Relaxed structures from a DFT study of O at the Σ13 (31-40)[0001] symmetric tilt grain boundary in hcp Ru

They can include metastable forms and reference structures, such as a clean host or a free molecule. Learned potentials proposed many of the starting structures, and made any amorphous part.

A periodic cell (1 O and 144 Ru atoms), relaxed in r2SCAN with the first 24 atoms held:
145
Lattice="8.5247 0 0 4.2623 9.7498 0 0 0 23.9904" pbc="T T T"
Ru 3.197 2.252 0.565
Ru 7.459 2.252 0.565
Ru 5.328 8.077 0.669
Ru 9.591 8.077 0.669
Ru 7.459 9.561 0.87
Ru 11.722 9.561 0.87
Ru 5.328 5.434 0.982
Ru 9.591 5.434 0.982
Ru 3.197 6.902 1.822
Ru 7.459 6.902 1.822
Ru 5.328 2.799 1.96
Ru 9.591 2.799 1.96
Ru 5.328 7.674 22.031
Ru 9.591 7.674 22.031
Ru 3.197 2.027 22.169
Ru 7.459 2.027 22.169
Ru 1.066 0.559 23.008
Ru 5.328 0.559 23.008
Ru 3.197 4.686 23.12
Ru 7.459 4.686 23.12
Ru 5.328 3.202 23.321
Ru 9.591 3.202 23.321
Ru 3.197 7.127 23.426
Ru 7.459 7.127 23.426
Ru 3.192 4.315 2.209
Ru 7.455 4.315 2.208
Ru 1.058 0.194 2.473
Ru 5.32 0.195 2.471
Ru 3.189 1.638 3.032
Ru 7.451 1.639 3.03
Ru 5.321 7.291 3.229
Ru 9.583 7.29 3.227
Ru 7.449 8.797 3.568
Ru 11.711 8.797 3.567
Ru 5.318 4.689 3.733
Ru 9.581 4.688 3.735
Ru 3.185 6.156 4.31
Ru 7.446 6.157 4.311
Ru 1.053 2.058 4.513
Ru 5.315 2.059 4.513
Ru 7.446 3.561 4.847
Ru 3.184 3.559 4.851
Ru 5.312 9.196 5.064
Ru 9.575 9.197 5.063
Ru 3.177 0.931 5.601
Ru 7.442 0.933 5.592
Ru 5.308 6.562 5.804
Ru 9.572 6.559 5.804
Ru 7.437 8.068 6.163
Ru 11.701 8.069 6.159
Ru 5.312 3.953 6.363
Ru 9.571 3.952 6.36
Ru 3.181 5.431 6.897
Ru 7.431 5.437 6.901
Ru 1.042 1.319 7.112
Ru 5.302 1.325 7.103
Ru 3.177 2.826 7.448
Ru 7.438 2.824 7.446
Ru 5.299 8.469 7.657
Ru 9.56 8.466 7.655
Ru 3.177 0.194 8.21
Ru 7.421 0.2 8.201
Ru 5.304 5.842 8.418
Ru 9.564 5.828 8.383
Ru 7.42 7.332 8.745
Ru 11.686 7.333 8.741
Ru 5.306 3.237 8.932
Ru 9.571 3.245 8.94
Ru 3.181 4.687 9.484
Ru 7.441 4.682 9.485
Ru 1.058 0.601 9.659
Ru 5.257 0.601 9.706
Ru 3.163 2.1 10.03
Ru 7.442 2.079 10.009
Ru 9.518 7.693 10.141
Ru 5.314 7.766 10.19
Ru 11.488 9.188 10.77
Ru 7.461 9.231 10.977
Ru 9.586 5.039 11.107
Ru 5.323 5.055 11.091
Ru 3.146 6.514 11.299
Ru 7.486 6.519 11.325
Ru 5.351 2.632 11.421
Ru 9.575 2.6 11.43
O 4.505 8.823 11.887
Ru 5.414 7.271 12.613
Ru 9.609 7.48 12.561
Ru 3.264 1.685 12.673
Ru 7.461 1.67 12.671
Ru 5.365 0.159 12.88
Ru 1.214 0.254 13.037
Ru 3.225 4.311 13.008
Ru 7.511 4.294 13.013
Ru 5.366 2.836 13.831
Ru 9.628 2.816 13.829
Ru 3.204 6.91 13.978
Ru 7.505 6.916 13.995
Ru 9.617 5.424 14.243
Ru 5.348 5.388 14.283
Ru 7.515 9.542 14.535
Ru 11.744 9.566 14.531
Ru 5.349 8.09 15.048
Ru 9.645 8.09 15.05
Ru 3.236 2.442 15.248
Ru 7.493 2.442 15.253
Ru 1.097 0.938 15.612
Ru 5.356 0.942 15.595
Ru 3.217 5.04 15.774
Ru 7.494 5.043 15.776
Ru 5.355 3.569 16.344
Ru 9.616 3.574 16.331
Ru 7.488 7.682 16.539
Ru 11.751 7.683 16.543
Ru 5.351 6.171 16.877
Ru 9.615 6.179 16.878
Ru 3.225 0.545 17.1
Ru 7.481 0.545 17.1
Ru 5.352 8.812 17.629
Ru 9.612 8.809 17.629
Ru 3.216 3.178 17.83
Ru 7.482 3.178 17.832
Ru 1.086 1.673 18.198
Ru 5.348 1.672 18.195
Ru 3.216 5.79 18.385
Ru 7.478 5.79 18.387
Ru 5.346 4.308 18.925
Ru 9.608 4.309 18.925
Ru 7.475 8.423 19.143
Ru 11.739 8.423 19.14
Ru 5.344 6.919 19.473
Ru 9.605 6.92 19.471
Ru 3.212 1.27 19.686
Ru 7.474 1.27 19.685
Ru 5.34 9.556 20.257
Ru 9.603 9.555 20.254
Ru 3.208 3.917 20.424
Ru 7.471 3.917 20.423
Ru 1.073 2.409 20.764
Ru 5.336 2.408 20.763
Ru 3.206 6.508 20.959
Ru 7.469 6.506 20.96
Ru 5.336 5.067 21.518
Ru 9.599 5.066 21.517
Ru 7.465 9.188 21.781
Ru 11.727 9.188 21.782

A periodic cell (1 O and 144 Ru atoms), relaxed in r2SCAN with the first 24 atoms held:
145
Lattice="8.5247 0 0 4.2623 9.7498 0 0 0 23.9904" pbc="T T T"
Ru 3.197 2.252 0.565
Ru 7.459 2.252 0.565
Ru 5.328 8.077 0.669
Ru 9.591 8.077 0.669
Ru 7.459 9.561 0.87
Ru 11.722 9.561 0.87
Ru 5.328 5.434 0.982
Ru 9.591 5.434 0.982
Ru 3.197 6.902 1.822
Ru 7.459 6.902 1.822
Ru 5.328 2.799 1.96
Ru 9.591 2.799 1.96
Ru 5.328 7.674 22.031
Ru 9.591 7.674 22.031
Ru 3.197 2.027 22.169
Ru 7.459 2.027 22.169
Ru 1.066 0.559 23.008
Ru 5.328 0.559 23.008
Ru 3.197 4.686 23.12
Ru 7.459 4.686 23.12
Ru 5.328 3.202 23.321
Ru 9.591 3.202 23.321
Ru 3.197 7.127 23.426
Ru 7.459 7.127 23.426
Ru 3.197 4.311 2.209
Ru 7.459 4.312 2.212
Ru 1.066 0.189 2.474
Ru 5.328 0.189 2.472
Ru 3.197 1.628 3.029
Ru 7.459 1.628 3.03
Ru 5.328 7.28 3.227
Ru 9.59 7.279 3.226
Ru 7.46 8.789 3.568
Ru 11.722 8.79 3.568
Ru 5.327 4.676 3.738
Ru 9.592 4.676 3.738
Ru 3.198 6.141 4.303
Ru 7.459 6.139 4.304
Ru 1.066 2.041 4.517
Ru 5.329 2.042 4.517
Ru 3.197 3.542 4.853
Ru 7.46 3.545 4.851
Ru 5.328 9.182 5.068
Ru 9.592 9.183 5.067
Ru 3.197 0.916 5.6
Ru 7.46 0.913 5.601
Ru 5.328 6.54 5.794
Ru 9.59 6.541 5.79
Ru 7.459 8.048 6.161
Ru 11.722 8.048 6.157
Ru 5.326 3.928 6.363
Ru 9.596 3.928 6.362
Ru 3.197 5.416 6.876
Ru 7.457 5.406 6.887
Ru 1.07 1.285 7.109
Ru 5.325 1.289 7.111
Ru 3.199 2.802 7.462
Ru 7.461 2.8 7.454
Ru 9.595 8.431 7.65
Ru 5.323 8.431 7.657
Ru 3.195 0.141 8.185
Ru 7.46 0.161 8.212
Ru 5.329 5.799 8.397
Ru 9.592 5.796 8.392
Ru 3.194 7.299 8.748
Ru 7.458 7.303 8.735
Ru 5.33 3.211 8.962
Ru 9.598 3.213 8.954
Ru 3.206 4.674 9.482
Ru 7.459 4.662 9.465
Ru 1.069 0.517 9.713
Ru 5.327 0.521 9.704
Ru 3.201 2.033 10.033
Ru 7.465 2.043 10.005
Ru 5.321 7.686 10.171
Ru 9.575 7.702 10.154
Ru 7.463 9.141 10.94
Ru 11.715 9.186 10.936
Ru 5.385 5.037 11.049
Ru 9.533 4.99 10.961
Ru 7.466 6.533 11.313
Ru 3.165 6.589 11.31
Ru 5.333 2.45 11.404
Ru 9.595 2.468 11.405
Ru 3.244 3.823 12.081
Ru 5.378 7.459 12.572
Ru 9.543 7.548 12.568
Ru 3.195 1.477 12.664
Ru 7.476 1.643 12.669
Ru 1.047 0.104 12.91
Ru 5.355 0.141 12.927
Ru 7.465 4.315 12.98
O 2.649 5.444 12.976
Ru 9.61 2.846 13.787
Ru 5.326 2.869 13.784
Ru 7.461 6.95 13.991
Ru 3.23 7.011 14.052
Ru 5.354 5.405 14.256
Ru 9.582 5.46 14.286
Ru 11.729 9.571 14.539
Ru 7.463 9.537 14.556
Ru 5.333 8.127 15.065
Ru 9.591 8.137 15.084
Ru 3.2 2.477 15.242
Ru 7.464 2.486 15.218
Ru 1.068 0.972 15.589
Ru 5.331 0.98 15.585
Ru 7.445 5.066 15.76
Ru 3.207 5.075 15.868
Ru 5.319 3.596 16.331
Ru 9.583 3.605 16.32
Ru 7.458 7.706 16.557
Ru 11.727 7.715 16.555
Ru 5.34 6.203 16.887
Ru 9.585 6.206 16.878
Ru 3.198 0.581 17.088
Ru 7.459 0.58 17.09
Ru 5.33 8.84 17.639
Ru 9.59 8.837 17.642
Ru 3.194 3.196 17.827
Ru 7.46 3.198 17.824
Ru 1.066 1.695 18.185
Ru 5.33 1.694 18.189
Ru 3.197 5.815 18.385
Ru 7.461 5.806 18.387
Ru 5.331 4.322 18.922
Ru 9.589 4.324 18.924
Ru 7.461 8.44 19.147
Ru 11.724 8.444 19.156
Ru 5.33 6.936 19.476
Ru 9.59 6.939 19.477
Ru 3.197 1.283 19.683
Ru 7.461 1.289 19.678
Ru 5.33 9.569 20.26
Ru 9.591 9.569 20.261
Ru 3.197 3.927 20.426
Ru 7.46 3.925 20.422
Ru 1.066 2.421 20.761
Ru 5.327 2.42 20.762
Ru 3.198 6.516 20.958
Ru 7.459 6.515 20.958
Ru 5.329 5.071 21.517
Ru 9.591 5.072 21.517
Ru 7.46 9.192 21.783
Ru 11.723 9.191 21.781

A periodic cell (1 O and 144 Ru atoms), relaxed in r2SCAN with the first 24 atoms held:
145
Lattice="8.5247 0 0 4.2623 9.7498 0 0 0 23.9904" pbc="T T T"
Ru 3.197 2.252 0.565
Ru 7.459 2.252 0.565
Ru 5.328 8.077 0.669
Ru 9.591 8.077 0.669
Ru 7.459 9.561 0.87
Ru 11.722 9.561 0.87
Ru 5.328 5.434 0.982
Ru 9.591 5.434 0.982
Ru 3.197 6.902 1.822
Ru 7.459 6.902 1.822
Ru 5.328 2.799 1.96
Ru 9.591 2.799 1.96
Ru 5.328 7.674 22.031
Ru 9.591 7.674 22.031
Ru 3.197 2.027 22.169
Ru 7.459 2.027 22.169
Ru 1.066 0.559 23.008
Ru 5.328 0.559 23.008
Ru 3.197 4.686 23.12
Ru 7.459 4.686 23.12
Ru 5.328 3.202 23.321
Ru 9.591 3.202 23.321
Ru 3.197 7.127 23.426
Ru 7.459 7.127 23.426
Ru 3.192 4.314 2.208
Ru 7.452 4.316 2.206
Ru 1.056 0.194 2.47
Ru 5.318 0.194 2.471
Ru 3.187 1.637 3.03
Ru 7.449 1.637 3.026
Ru 5.319 7.291 3.228
Ru 9.582 7.29 3.226
Ru 7.447 8.797 3.568
Ru 11.71 8.797 3.568
Ru 5.316 4.689 3.732
Ru 9.579 4.689 3.73
Ru 3.182 6.156 4.306
Ru 7.444 6.157 4.308
Ru 1.051 2.055 4.508
Ru 5.31 2.052 4.512
Ru 3.181 3.558 4.848
Ru 7.442 3.558 4.84
Ru 5.309 9.192 5.064
Ru 9.571 9.193 5.064
Ru 3.172 0.924 5.6
Ru 7.437 0.931 5.588
Ru 5.304 6.556 5.799
Ru 9.571 6.557 5.797
Ru 7.433 8.065 6.163
Ru 11.699 8.063 6.162
Ru 5.308 3.948 6.356
Ru 9.568 3.944 6.351
Ru 3.174 5.422 6.882
Ru 7.435 5.431 6.887
Ru 1.039 1.325 7.11
Ru 5.292 1.319 7.1
Ru 3.176 2.823 7.444
Ru 7.434 2.822 7.436
Ru 5.299 8.478 7.669
Ru 9.553 8.466 7.658
Ru 3.158 0.201 8.224
Ru 7.406 0.207 8.171
Ru 5.298 5.821 8.381
Ru 9.565 5.824 8.378
Ru 7.423 7.325 8.728
Ru 11.69 7.328 8.747
Ru 5.297 3.236 8.939
Ru 9.568 3.241 8.911
Ru 3.178 4.683 9.473
Ru 7.434 4.689 9.474
Ru 1.032 0.553 9.702
Ru 5.261 0.565 9.709
Ru 3.167 2.095 10.037
Ru 7.413 2.118 9.984
Ru 9.5 7.667 10.145
Ru 5.315 7.671 10.162
Ru 11.559 9.103 10.693
Ru 7.428 9.172 10.975
Ru 5.312 5.029 11.106
Ru 9.594 5.074 11.113
Ru 3.196 6.541 11.318
Ru 7.439 6.518 11.336
Ru 5.311 2.6 11.425
Ru 9.577 2.735 11.431
O 8.684 0.395 11.603
Ru 5.374 7.442 12.584
Ru 9.615 7.494 12.557
Ru 3.224 1.662 12.676
Ru 7.511 1.681 12.675
Ru 5.348 0.145 12.9
Ru 3.233 4.314 13.019
Ru 7.494 4.301 13.031
Ru 1.224 0.066 13.192
Ru 5.345 2.833 13.824
Ru 9.648 2.844 13.846
Ru 3.224 6.943 13.958
Ru 7.501 6.939 13.978
Ru 5.355 5.419 14.247
Ru 9.623 5.435 14.235
Ru 7.554 9.534 14.576
Ru 11.747 9.54 14.556
Ru 5.36 8.085 15.081
Ru 9.641 8.078 15.061
Ru 7.495 2.451 15.228
Ru 3.231 2.446 15.257
Ru 1.096 0.948 15.628
Ru 5.366 0.959 15.609
Ru 3.225 5.051 15.762
Ru 7.49 5.053 15.762
Ru 5.36 3.58 16.328
Ru 9.617 3.579 16.336
Ru 11.753 7.681 16.55
Ru 7.492 7.678 16.554
Ru 5.355 6.162 16.891
Ru 9.619 6.177 16.882
Ru 3.231 0.551 17.113
Ru 7.484 0.556 17.108
Ru 5.356 8.816 17.639
Ru 9.618 8.815 17.634
Ru 3.22 3.184 17.831
Ru 7.483 3.183 17.83
Ru 1.088 1.682 18.21
Ru 5.353 1.678 18.194
Ru 3.218 5.791 18.392
Ru 7.483 5.79 18.392
Ru 5.347 4.313 18.926
Ru 9.61 4.313 18.928
Ru 7.479 8.425 19.147
Ru 11.742 8.425 19.143
Ru 5.346 6.919 19.475
Ru 9.609 6.921 19.472
Ru 3.216 1.275 19.691
Ru 7.473 1.274 19.687
Ru 5.342 9.559 20.26
Ru 9.604 9.558 20.257
Ru 3.211 3.92 20.426
Ru 7.472 3.919 20.424
Ru 1.074 2.41 20.767
Ru 5.337 2.411 20.767
Ru 3.207 6.509 20.96
Ru 7.471 6.508 20.96
Ru 5.337 5.067 21.519
Ru 9.599 5.069 21.52
Ru 7.466 9.189 21.784
Ru 11.728 9.189 21.783

A periodic cell (1 O and 143 Ru atoms), relaxed in r2SCAN with the first 24 atoms held:
144
Lattice="8.5247 0 0 4.2623 9.7498 0 0 0 23.9904" pbc="T T T"
Ru 3.197 2.252 0.565
Ru 7.459 2.252 0.565
Ru 5.328 8.077 0.669
Ru 9.591 8.077 0.669
Ru 7.459 9.561 0.87
Ru 11.722 9.561 0.87
Ru 5.328 5.434 0.982
Ru 9.591 5.434 0.982
Ru 3.197 6.902 1.822
Ru 7.459 6.902 1.822
Ru 5.328 2.799 1.96
Ru 9.591 2.799 1.96
Ru 5.328 7.674 22.031
Ru 9.591 7.674 22.031
Ru 3.197 2.027 22.169
Ru 7.459 2.027 22.169
Ru 1.066 0.559 23.008
Ru 5.328 0.559 23.008
Ru 3.197 4.686 23.12
Ru 7.459 4.686 23.12
Ru 5.328 3.202 23.321
Ru 9.591 3.202 23.321
Ru 3.197 7.127 23.426
Ru 7.459 7.127 23.426
Ru 3.198 4.312 2.225
Ru 7.461 4.312 2.224
Ru 1.068 0.189 2.488
Ru 5.33 0.19 2.487
Ru 3.199 1.636 3.045
Ru 7.464 1.637 3.045
Ru 5.33 7.285 3.241
Ru 9.593 7.282 3.241
Ru 7.464 8.79 3.582
Ru 11.724 8.79 3.583
Ru 5.332 4.68 3.752
Ru 9.594 4.681 3.755
Ru 3.2 6.15 4.328
Ru 7.463 6.151 4.327
Ru 1.07 2.042 4.542
Ru 5.333 2.046 4.536
Ru 3.197 3.55 4.877
Ru 7.467 3.549 4.873
Ru 5.333 9.184 5.084
Ru 9.596 9.183 5.086
Ru 3.203 0.916 5.63
Ru 7.464 0.916 5.631
Ru 9.597 6.548 5.824
Ru 5.333 6.554 5.828
Ru 7.464 8.06 6.192
Ru 11.73 8.059 6.191
Ru 5.333 3.939 6.381
Ru 9.595 3.927 6.418
Ru 3.208 5.419 6.922
Ru 7.465 5.421 6.92
Ru 5.334 1.308 7.147
Ru 1.073 1.306 7.152
Ru 3.207 2.804 7.472
Ru 7.468 2.805 7.48
Ru 5.332 8.48 7.708
Ru 9.599 8.461 7.687
Ru 3.203 0.193 8.268
Ru 7.467 0.193 8.275
Ru 5.333 5.81 8.416
Ru 9.605 5.8 8.427
Ru 3.205 7.318 8.771
Ru 7.471 7.318 8.766
Ru 5.33 3.222 8.966
Ru 9.615 3.206 8.987
Ru 3.197 4.659 9.53
Ru 7.471 4.674 9.476
Ru 1.074 0.531 9.83
Ru 5.338 0.571 9.788
Ru 3.183 2.068 10.1
Ru 7.501 2.079 10.082
Ru 5.335 7.684 10.178
Ru 9.6 7.686 10.173
Ru 7.472 9.164 11.003
Ru 11.711 9.17 11.012
Ru 9.607 4.945 11.107
Ru 5.353 5.065 11.164
Ru 3.191 6.522 11.334
Ru 7.485 6.529 11.315
Ru 5.323 2.62 11.42
O 8.675 3.275 11.862
Ru 7.42 1.647 12.643
Ru 3.204 1.663 12.598
Ru 5.358 7.475 12.558
Ru 9.592 7.509 12.553
Ru 1.071 0.162 12.813
Ru 5.318 0.217 12.848
Ru 3.213 4.34 12.976
Ru 7.43 4.362 13.093
Ru 9.607 2.833 13.657
Ru 5.306 2.846 13.817
Ru 3.192 6.963 13.949
Ru 7.467 6.932 13.961
Ru 5.303 5.445 14.227
Ru 9.608 5.456 14.241
Ru 7.457 9.554 14.474
Ru 11.724 9.558 14.462
Ru 5.322 8.114 15.027
Ru 9.589 8.106 15.037
Ru 3.173 2.454 15.187
Ru 7.449 2.451 15.219
Ru 1.064 0.963 15.518
Ru 5.324 0.957 15.564
Ru 3.197 5.058 15.735
Ru 7.454 5.054 15.736
Ru 9.587 3.573 16.235
Ru 5.32 3.583 16.307
Ru 7.456 7.698 16.516
Ru 11.72 7.696 16.522
Ru 5.326 6.19 16.855
Ru 9.587 6.182 16.854
Ru 3.187 0.563 17.054
Ru 7.463 0.555 17.056
Ru 5.327 8.824 17.605
Ru 9.588 8.824 17.609
Ru 3.186 3.19 17.79
Ru 7.464 3.191 17.795
Ru 1.063 1.682 18.153
Ru 5.325 1.683 18.162
Ru 3.195 5.799 18.364
Ru 7.458 5.8 18.372
Ru 5.328 4.316 18.906
Ru 9.589 4.317 18.898
Ru 7.458 8.431 19.124
Ru 11.72 8.431 19.123
Ru 5.327 6.93 19.457
Ru 9.59 6.928 19.456
Ru 3.193 1.28 19.659
Ru 7.46 1.279 19.66
Ru 5.327 9.559 20.239
Ru 9.589 9.56 20.242
Ru 3.195 3.917 20.401
Ru 7.459 3.918 20.405
Ru 1.065 2.413 20.744
Ru 5.327 2.413 20.749
Ru 3.196 6.513 20.947
Ru 7.458 6.513 20.946
Ru 5.327 5.064 21.502
Ru 9.591 5.064 21.499
Ru 7.459 9.19 21.771
Ru 11.721 9.19 21.77

A periodic cell (1 O and 143 Ru atoms), relaxed in r2SCAN with the first 24 atoms held:
144
Lattice="8.5247 0 0 4.2623 9.7498 0 0 0 23.9904" pbc="T T T"
Ru 3.197 2.252 0.565
Ru 7.459 2.252 0.565
Ru 5.328 8.077 0.669
Ru 9.591 8.077 0.669
Ru 7.459 9.561 0.87
Ru 11.722 9.561 0.87
Ru 5.328 5.434 0.982
Ru 9.591 5.434 0.982
Ru 3.197 6.902 1.822
Ru 7.459 6.902 1.822
Ru 5.328 2.799 1.96
Ru 9.591 2.799 1.96
Ru 5.328 7.674 22.031
Ru 9.591 7.674 22.031
Ru 3.197 2.027 22.169
Ru 7.459 2.027 22.169
Ru 1.066 0.559 23.008
Ru 5.328 0.559 23.008
Ru 3.197 4.686 23.12
Ru 7.459 4.686 23.12
Ru 5.328 3.202 23.321
Ru 9.591 3.202 23.321
Ru 3.197 7.127 23.426
Ru 7.459 7.127 23.426
Ru 3.198 4.311 2.214
Ru 7.459 4.31 2.213
Ru 1.066 0.185 2.483
Ru 5.33 0.184 2.484
Ru 3.199 1.627 3.038
Ru 7.46 1.628 3.038
Ru 5.329 7.273 3.236
Ru 9.592 7.275 3.237
Ru 7.461 8.785 3.576
Ru 11.722 8.783 3.58
Ru 5.33 4.672 3.745
Ru 9.59 4.674 3.737
Ru 3.199 6.137 4.327
Ru 7.462 6.141 4.322
Ru 1.066 2.031 4.529
Ru 5.33 2.034 4.531
Ru 3.198 3.537 4.857
Ru 7.46 3.539 4.859
Ru 5.332 9.172 5.074
Ru 9.592 9.169 5.079
Ru 3.2 0.901 5.622
Ru 7.458 0.898 5.618
Ru 5.328 6.539 5.827
Ru 9.595 6.535 5.833
Ru 7.457 8.039 6.182
Ru 11.731 8.043 6.184
Ru 5.327 3.927 6.368
Ru 9.59 3.933 6.362
Ru 3.205 5.4 6.92
Ru 7.454 5.409 6.91
Ru 1.065 1.291 7.12
Ru 5.33 1.288 7.138
Ru 3.207 2.794 7.448
Ru 7.46 2.802 7.459
Ru 5.331 8.443 7.689
Ru 9.596 8.444 7.674
Ru 3.202 0.151 8.251
Ru 7.471 0.152 8.255
Ru 5.33 5.778 8.431
Ru 9.599 5.787 8.393
Ru 3.194 7.297 8.773
Ru 7.467 7.302 8.761
Ru 9.608 3.177 8.89
Ru 5.327 3.2 8.953
Ru 7.464 4.613 9.536
Ru 3.17 4.633 9.606
Ru 1.073 0.544 9.816
Ru 5.33 0.507 9.787
Ru 3.198 2.031 10.021
Ru 7.46 2.021 10.018
Ru 5.336 7.671 10.172
Ru 9.605 7.674 10.175
Ru 7.463 9.138 11.035
Ru 11.734 9.171 11.036
Ru 5.327 5.062 11.201
O 8.44 4.558 11.346
Ru 3.215 6.518 11.342
Ru 7.494 6.512 11.337
Ru 5.317 2.605 11.415
Ru 9.64 2.797 11.366
Ru 9.604 7.535 12.538
Ru 7.466 1.719 12.64
Ru 5.363 7.515 12.559
Ru 3.185 1.714 12.65
Ru 1.065 0.278 12.788
Ru 5.332 0.231 12.851
Ru 3.211 4.343 12.963
Ru 7.392 4.349 13.073
Ru 5.322 2.87 13.816
Ru 9.603 2.899 13.803
Ru 3.188 6.978 13.944
Ru 7.476 6.988 13.969
Ru 5.329 5.476 14.241
Ru 9.596 5.478 14.283
Ru 11.734 9.59 14.45
Ru 7.456 9.59 14.453
Ru 5.327 8.139 15.028
Ru 9.597 8.147 15.042
Ru 3.195 2.484 15.23
Ru 7.464 2.492 15.216
Ru 1.061 0.986 15.562
Ru 5.328 0.986 15.565
Ru 3.203 5.088 15.753
Ru 7.452 5.096 15.763
Ru 5.325 3.613 16.318
Ru 9.588 3.618 16.313
Ru 7.457 7.723 16.524
Ru 11.728 7.724 16.523
Ru 5.326 6.224 16.861
Ru 9.592 6.221 16.855
Ru 3.196 0.58 17.064
Ru 7.46 0.577 17.067
Ru 5.331 8.846 17.617
Ru 9.591 8.841 17.616
Ru 3.197 3.206 17.814
Ru 7.459 3.207 17.811
Ru 1.065 1.7 18.166
Ru 5.329 1.701 18.169
Ru 3.199 5.819 18.368
Ru 7.46 5.822 18.375
Ru 5.329 4.33 18.916
Ru 9.591 4.33 18.916
Ru 7.461 8.444 19.133
Ru 11.722 8.445 19.128
Ru 5.328 6.944 19.462
Ru 9.592 6.944 19.462
Ru 3.197 1.293 19.664
Ru 7.46 1.292 19.665
Ru 5.328 9.57 20.248
Ru 9.591 9.569 20.248
Ru 3.197 3.928 20.415
Ru 7.46 3.927 20.415
Ru 1.065 2.423 20.754
Ru 5.329 2.422 20.753
Ru 3.197 6.522 20.949
Ru 7.459 6.522 20.949
Ru 5.328 5.073 21.51
Ru 9.591 5.073 21.51
Ru 7.46 9.191 21.777
Ru 11.722 9.191 21.776

A periodic cell (1 O and 144 Ru atoms), relaxed in r2SCAN with the first 24 atoms held:
145
Lattice="8.5247 0 0 4.2623 9.7498 0 0 0 23.9904" pbc="T T T"
Ru 3.197 2.252 0.565
Ru 7.459 2.252 0.565
Ru 5.328 8.077 0.669
Ru 9.591 8.077 0.669
Ru 7.459 9.561 0.87
Ru 11.722 9.561 0.87
Ru 5.328 5.434 0.982
Ru 9.591 5.434 0.982
Ru 3.197 6.902 1.822
Ru 7.459 6.902 1.822
Ru 5.328 2.799 1.96
Ru 9.591 2.799 1.96
Ru 5.328 7.674 22.031
Ru 9.591 7.674 22.031
Ru 3.197 2.027 22.169
Ru 7.459 2.027 22.169
Ru 1.066 0.559 23.008
Ru 5.328 0.559 23.008
Ru 3.197 4.686 23.12
Ru 7.459 4.686 23.12
Ru 5.328 3.202 23.321
Ru 9.591 3.202 23.321
Ru 3.197 7.127 23.426
Ru 7.459 7.127 23.426
Ru 3.193 4.318 2.204
Ru 7.457 4.319 2.204
Ru 1.061 0.202 2.472
Ru 5.323 0.202 2.472
Ru 3.191 1.652 3.034
Ru 7.454 1.652 3.034
Ru 5.323 7.306 3.229
Ru 9.586 7.307 3.23
Ru 7.452 8.809 3.569
Ru 11.715 8.809 3.568
Ru 5.322 4.706 3.727
Ru 9.584 4.706 3.729
Ru 3.188 6.18 4.316
Ru 7.451 6.179 4.316
Ru 1.056 2.083 4.515
Ru 5.318 2.081 4.513
Ru 3.186 3.584 4.847
Ru 7.451 3.583 4.846
Ru 5.318 9.217 5.065
Ru 9.58 9.217 5.065
Ru 3.183 0.957 5.595
Ru 7.448 0.957 5.594
Ru 5.315 6.592 5.808
Ru 9.576 6.593 5.809
Ru 7.448 8.096 6.168
Ru 11.707 8.097 6.168
Ru 5.314 3.983 6.356
Ru 9.576 3.985 6.362
Ru 3.18 5.472 6.905
Ru 7.448 5.472 6.904
Ru 1.051 1.359 7.101
Ru 5.312 1.365 7.091
Ru 3.181 2.861 7.44
Ru 7.441 2.86 7.437
Ru 5.311 8.503 7.665
Ru 9.57 8.509 7.668
Ru 3.176 0.242 8.213
Ru 7.438 0.243 8.214
Ru 5.312 5.886 8.398
Ru 9.575 5.884 8.414
Ru 7.443 7.383 8.765
Ru 11.694 7.384 8.755
Ru 5.308 3.283 8.916
Ru 9.57 3.277 8.921
Ru 3.176 4.734 9.484
Ru 7.441 4.736 9.482
Ru 1.045 0.633 9.715
Ru 5.296 0.636 9.711
Ru 3.162 2.146 10.01
Ru 7.435 2.142 10.001
Ru 5.285 7.758 10.17
Ru 9.579 7.801 10.223
Ru 11.742 9.299 10.835
Ru 7.379 9.249 10.851
Ru 5.317 5.121 11.105
Ru 9.585 5.107 11.084
Ru 3.213 6.584 11.318
Ru 7.437 6.579 11.304
Ru 5.304 2.698 11.415
Ru 9.55 2.677 11.43
Ru 5.136 0.204 12.343
Ru 7.434 1.649 12.625
Ru 3.132 1.673 12.629
Ru 9.541 7.235 12.615
Ru 5.351 7.465 12.588
Ru 1.015 0.163 12.769
Ru 3.199 4.27 12.996
Ru 7.456 4.264 12.986
O 10.514 8.766 13.368
Ru 5.333 2.743 13.813
Ru 9.558 2.788 13.835
Ru 3.269 6.84 14.004
Ru 7.427 6.859 13.986
Ru 5.333 5.349 14.238
Ru 9.597 5.324 14.29
Ru 7.5 9.517 14.427
Ru 11.844 9.552 14.6
Ru 9.597 8.039 15.089
Ru 5.379 8.057 15.067
Ru 3.217 2.41 15.22
Ru 7.463 2.389 15.254
Ru 1.121 0.914 15.595
Ru 5.332 0.914 15.64
Ru 3.213 5.001 15.773
Ru 7.454 4.998 15.775
Ru 5.339 3.539 16.317
Ru 9.603 3.537 16.34
Ru 7.477 7.65 16.542
Ru 11.758 7.646 16.561
Ru 5.345 6.142 16.883
Ru 9.603 6.144 16.866
Ru 3.205 0.506 17.091
Ru 7.485 0.514 17.108
Ru 5.349 8.783 17.639
Ru 9.607 8.781 17.626
Ru 3.209 3.151 17.824
Ru 7.472 3.15 17.827
Ru 1.083 1.647 18.189
Ru 5.34 1.637 18.177
Ru 3.208 5.759 18.387
Ru 7.476 5.766 18.385
Ru 5.34 4.288 18.92
Ru 9.6 4.284 18.924
Ru 7.474 8.403 19.143
Ru 11.732 8.406 19.148
Ru 5.338 6.897 19.471
Ru 9.602 6.895 19.476
Ru 3.21 1.252 19.678
Ru 7.468 1.255 19.69
Ru 5.336 9.543 20.256
Ru 9.599 9.543 20.261
Ru 3.205 3.903 20.417
Ru 7.466 3.905 20.421
Ru 1.071 2.393 20.764
Ru 5.332 2.394 20.763
Ru 3.204 6.493 20.964
Ru 7.465 6.495 20.963
Ru 5.333 5.056 21.513
Ru 9.596 5.059 21.517
Ru 7.464 9.184 21.781
Ru 11.727 9.184 21.784
